Relaxed surfaces of Re3Co (P63/mmc)

Miller indices refer to the conventional cell with roughly a = 5.4 Å, c = 4.3 Å. A slab's termination, or an adsorbate's site, needn't be the most stable one. Unless it was free, the lattice is the bulk crystal's, which may come from another functional.

A (0001) slab (4 Co and 12 Re atoms), relaxed in RPBE:
16
Lattice="5.4355 0 0 -2.7178 4.7073 0 0 0 21.0652" pbc="T T F"
Re 1.354 0.782 7.341
Re 4.081 0.782 7.341
Co 0 3.138 7.327
Re 2.718 3.144 7.341
Re 0 1.564 9.397
Co 2.718 1.569 9.435
Re -1.363 3.925 9.397
Re 1.363 3.925 9.397
Co 0 3.138 11.631
Re 1.354 0.782 11.668
Re 4.081 0.782 11.668
Re 2.718 3.143 11.668
Re 0 1.564 13.724
Co 2.718 1.569 13.738
Re -1.364 3.925 13.724
Re 1.364 3.925 13.724

A (0001) slab with N added as an adsorbate (4 Co, 1 N and 12 Re atoms), relaxed in RPBE with the first 8 atoms held:
17
Lattice="5.4355 0 0 -2.7178 4.7073 0 0 0 21.0652" pbc="T T F"
Re 1.354 0.782 6.091
Re 4.081 0.782 6.091
Co 0 3.138 6.077
Re 2.718 3.144 6.091
Re 0 1.564 8.147
Re -1.363 3.925 8.147
Re 1.363 3.925 8.147
Co 2.718 1.569 8.185
Co 0 3.138 10.314
Re 1.363 0.787 10.415
Re 4.072 0.787 10.415
Re 2.718 3.133 10.416
Co 2.718 1.569 12.431
Re 0 1.614 12.52
Re -1.32 3.901 12.522
Re 1.32 3.901 12.522
N 0 0.001 13.67

A (0001) slab with N added as an adsorbate (4 Co, 1 N and 12 Re atoms), relaxed in RPBE with the first 8 atoms held:
17
Lattice="5.4355 0 0 -2.7178 4.7073 0 0 0 21.0652" pbc="T T F"
Re 1.354 0.782 6.091
Re 4.081 0.782 6.091
Co 0 3.138 6.077
Re 2.718 3.144 6.091
Re 0 1.564 8.147
Re -1.363 3.925 8.147
Re 1.363 3.925 8.147
Co 2.718 1.569 8.185
Re 1.368 0.789 10.398
Re 4.068 0.789 10.398
Co 0 3.138 10.381
Re 2.718 3.128 10.397
Co 2.718 1.569 12.427
Re 0 1.499 12.523
Re -1.419 3.957 12.523
Re 1.419 3.957 12.523
N 0 3.139 13.625
